Relaxed structures: Ccce AuSn4(010) on P-62m Pt2Ge(10-11)

2 cells of AuSn4(010) on 2 of Pt2Ge(10-11), with [100] along [1-210]; the film is strained by +4.5% and +2.7% in the plane and −4.1% along its normal. The learned potential PET-MAD placed the film on the substrate, for up to three pairs of terminations. DFT then relaxed up to 6 Å on each side of the interface, with the rest of the substrate held and the rest of the film rigid, and the same atoms of each slab alone.

The interface (8 Au, 24 Ge, 48 Pt and 32 Sn atoms), relaxed in r2SCAN+rVV10:
112
Lattice="6.7115 0 0 0 13.6194 0 0 0 35.84" pbc="T T F"
Pt 0.885 5.564 7.015
Pt 4.241 12.373 7.015
Ge 6.63 3.292 7.365
Ge 3.274 10.102 7.365
Pt 2.429 3.245 7.458
Ge 3.248 5.555 7.483
Pt 5.785 10.055 7.458
Ge 6.604 12.365 7.483
Ge 3.225 0.863 7.669
Ge 6.58 7.673 7.669
Pt 0.747 1.008 8.042
Pt 4.103 7.817 8.042
Pt 5.387 5.203 8.518
Pt 2.031 12.013 8.518
Pt 4.765 2.471 8.839
Pt 1.409 9.281 8.839
Pt 1.896 6.545 9.382
Pt 5.252 13.355 9.382
Pt 0.98 3.729 9.764
Pt 4.336 10.539 9.764
Pt 2.512 1.166 10.256
Pt 5.868 7.976 10.256
Ge 0.004 1.336 10.564
Ge 3.36 8.146 10.564
Ge 3.304 3.4 10.77
Ge 6.66 10.209 10.77
Ge 6.682 5.65 10.881
Ge 3.326 12.459 10.881
Pt 4.15 5.716 10.952
Pt 0.794 12.526 10.952
Pt 5.613 3.256 11.615
Pt 2.257 10.066 11.615
Pt 4.628 0.617 12.057
Pt 1.272 7.427 12.057
Pt 1.894 4.622 12.423
Pt 5.25 11.431 12.423
Pt 1.272 1.817 12.79
Pt 4.628 8.626 12.79
Pt 5.85 6.092 13.383
Ge 3.354 6.335 13.406
Pt 2.515 12.893 13.402
Ge 0.039 13.117 13.425
Ge 0.025 3.699 13.947
Ge 0.045 8.377 13.879
Ge 3.407 1.517 13.966
Ge 3.396 10.514 13.982
Pt 4.212 3.869 14.085
Pt 0.876 10.686 14.089
Pt 5.744 1.38 14.644
Pt 2.303 8.171 14.725
Pt 1.448 5.436 15.127
Pt 4.796 12.316 15.133
Pt 5.275 9.441 15.492
Pt 1.944 2.637 15.557
Pt 4.403 6.644 15.774
Pt 1.116 13.49 15.875
Pt 5.788 4.271 16.481
Pt 2.57 11.01 16.467
Ge 0.062 11.185 16.534
Ge 3.308 4.458 16.604
Ge 0.014 6.716 16.591
Ge 3.35 13.312 16.89
Ge 6.708 1.91 16.991
Ge 3.398 8.569 17.036
Pt 4.298 1.955 17.12
Pt 0.964 8.901 17.297
Pt 5.717 13.037 17.79
Pt 1.343 4.237 18.166
Pt 4.848 10.274 18.155
Pt 1.929 1.282 18.385
Pt 3.238 6.452 18.361
Pt 5.797 7.569 18.801
Sn 5.398 4.853 19.086
Au 2.371 10.754 19.348
Sn 0.912 12.956 19.823
Sn 4.216 1.706 19.852
Sn 1.171 6.403 19.99
Sn 6.697 9.728 20.086
Sn 4.552 12.278 20.12
Sn 3.625 8.432 20.226
Sn 0.56 2.598 20.279
Au 3.05 4.208 20.36
Sn 3.992 5.281 22.752
Sn 1.51 9.687 22.85
Sn 0.404 13.157 22.787
Sn 4.951 1.707 22.889
Sn 1.762 3.07 22.939
Sn 0.46 6.32 22.859
Sn 4.988 8.485 22.869
Sn 3.77 11.881 22.977
Au 2.683 0.628 24.329
Au 2.683 7.438 24.329
Au 6.04 4.035 24.37
Au 6.04 10.845 24.37
Sn 0.425 1.741 25.803
Sn 3.751 2.946 25.794
Sn 1.619 5.13 25.799
Sn 4.948 6.338 25.802
Sn 0.425 8.551 25.803
Sn 3.751 9.756 25.794
Sn 1.619 11.94 25.799
Sn 4.948 13.148 25.802
Sn 1.215 2.551 28.601
Sn 4.15 5.503 28.594
Sn 1.215 9.361 28.601
Sn 4.15 12.313 28.594
Sn 4.159 2.55 28.664
Sn 1.211 5.501 28.672
Sn 4.159 9.36 28.664
Sn 1.211 12.311 28.672
Au 6.04 0.62 28.868
Au 6.04 7.43 28.868

The strained slab of Ccce AuSn4(010) alone (8 Au and 32 Sn atoms), relaxed in r2SCAN+rVV10:
40
Lattice="6.7115 0 0 0 13.6194 0 0 0 22.4" pbc="T T F"
Au 2.68 4.049 6.651
Au 2.681 10.859 6.651
Sn 4.559 2.132 6.857
Sn 0.802 5.967 6.857
Sn 4.56 8.942 6.857
Sn 0.802 12.776 6.857
Sn 0.794 2.111 6.956
Sn 4.567 5.987 6.955
Sn 0.795 8.921 6.956
Sn 4.568 12.797 6.956
Sn 4.955 1.749 9.739
Sn 0.404 6.359 9.737
Sn 4.955 8.559 9.739
Sn 0.404 13.169 9.737
Sn 1.57 2.932 9.758
Sn 3.788 5.178 9.759
Sn 1.57 9.742 9.758
Sn 3.789 11.987 9.759
Au 2.678 0.648 11.191
Au 6.035 4.055 11.232
Au 2.678 7.458 11.191
Au 6.035 10.865 11.232
Sn 0.42 1.761 12.665
Sn 3.746 2.966 12.656
Sn 1.614 5.15 12.661
Sn 4.943 6.358 12.664
Sn 0.42 8.571 12.665
Sn 3.746 9.776 12.656
Sn 1.614 11.96 12.661
Sn 4.943 13.168 12.664
Sn 1.21 2.571 15.463
Sn 4.153 2.57 15.526
Sn 1.206 5.521 15.534
Sn 4.144 5.523 15.456
Sn 1.21 9.381 15.463
Sn 4.153 9.38 15.526
Sn 1.206 12.331 15.534
Sn 4.144 12.333 15.456
Au 6.035 0.64 15.73
Au 6.035 7.45 15.73

The interface (8 Au, 24 Ge, 48 Pt and 32 Sn atoms), relaxed in r2SCAN+rVV10:
112
Lattice="6.7115 0 0 0 13.6194 0 0 0 35.84" pbc="T T F"
Ge 6.239 5.266 7.029
Ge 2.884 12.076 7.029
Pt 1.343 3.559 7.228
Pt 1.636 6.446 7.227
Pt 4.699 10.369 7.228
Pt 4.992 13.256 7.227
Ge 6.707 1.333 7.512
Ge 3.351 8.142 7.512
Pt 3.938 5.261 7.71
Pt 0.583 12.07 7.71
Pt 2.355 0.774 7.778
Pt 5.711 7.583 7.778
Ge 3.297 2.989 8.62
Ge 6.652 9.798 8.62
Pt 5.755 3.402 8.666
Pt 2.399 10.212 8.666
Pt 4.496 0.957 9.514
Pt 1.14 7.767 9.514
Pt 1.821 4.87 9.628
Pt 5.177 11.68 9.628
Pt 0.898 1.692 9.882
Pt 4.254 8.502 9.882
Pt 5.776 6.017 10.239
Pt 2.42 12.827 10.239
Ge 3.41 6.248 10.814
Ge 0.054 13.058 10.814
Pt 4.102 3.661 10.998
Pt 0.747 10.471 10.998
Ge 6.699 3.756 11.065
Ge 3.343 10.566 11.065
Ge 3.317 0.996 11.729
Ge 6.672 7.805 11.729
Pt 5.769 1.464 11.912
Pt 2.414 8.274 11.912
Pt 1.272 5.578 12.284
Pt 4.628 12.388 12.284
Pt 1.894 2.773 12.65
Pt 5.25 9.583 12.65
Pt 1.248 13.6 13.028
Pt 4.586 6.772 13.056
Pt 2.419 10.906 13.442
Pt 5.817 4.145 13.52
Ge 0.006 11.256 13.548
Ge 3.387 4.417 13.634
Ge 0.038 1.846 14.3
Pt 4.22 1.899 14.291
Ge 3.321 8.591 14.289
Pt 0.81 8.669 14.3
Ge 3.341 12.954 14.383
Ge 6.656 6.193 14.523
Pt 5.702 13.116 14.85
Pt 2.337 6.246 14.927
Pt 4.617 10.452 15.304
Pt 1.473 3.605 15.433
Pt 1.981 0.792 15.709
Pt 5.22 7.667 15.839
Pt 1.123 11.652 15.923
Pt 4.688 4.898 16.133
Ge 3.497 2.567 16.701
Ge 6.704 9.39 16.678
Pt 5.989 2.367 16.815
Pt 2.413 9.312 16.865
Ge 3.283 11.638 17.07
Ge 0.044 13.485 17.174
Ge 0.151 4.653 17.278
Ge 3.363 6.817 17.276
Pt 0.887 6.998 17.414
Pt 4.264 0.252 17.565
Pt 5.638 11.269 17.765
Pt 2.714 4.458 18.058
Pt 1.627 1.377 18.44
Pt 4.47 8.71 18.633
Sn 5.868 1.516 19.568
Sn 2.138 9.884 19.63
Au 0.814 12.267 19.566
Sn 4.906 4.291 19.802
Au 0.777 5.455 19.909
Sn 6.64 7.983 19.955
Sn 3.206 13.428 20.032
Sn 3.41 6.776 20.275
Sn 5.083 10.931 20.322
Sn 2.072 3.098 20.366
Sn 0.025 4.375 22.613
Sn 5.679 0.853 22.651
Sn 3.307 10.053 22.742
Sn 3.621 3.142 22.829
Sn 5.504 7.849 22.824
Sn 0.031 11.255 22.785
Sn 2.248 13.48 22.858
Sn 2.119 6.57 22.978
Au 1.09 2.108 24.253
Au 4.447 5.515 24.295
Au 1.09 8.917 24.253
Au 4.447 12.324 24.295
Sn 3.355 1.008 25.726
Sn 5.544 3.22 25.727
Sn 2.158 4.426 25.718
Sn 0.026 6.61 25.723
Sn 3.355 7.817 25.726
Sn 5.544 10.03 25.727
Sn 2.158 11.235 25.718
Sn 0.026 13.419 25.723
Sn 2.557 0.173 28.519
Sn 6.333 4.03 28.525
Sn 2.557 6.983 28.519
Sn 6.333 10.84 28.525
Sn 6.33 0.171 28.596
Sn 2.566 4.029 28.588
Sn 6.33 6.98 28.596
Sn 2.566 10.839 28.588
Au 4.447 2.1 28.793
Au 4.447 8.909 28.793
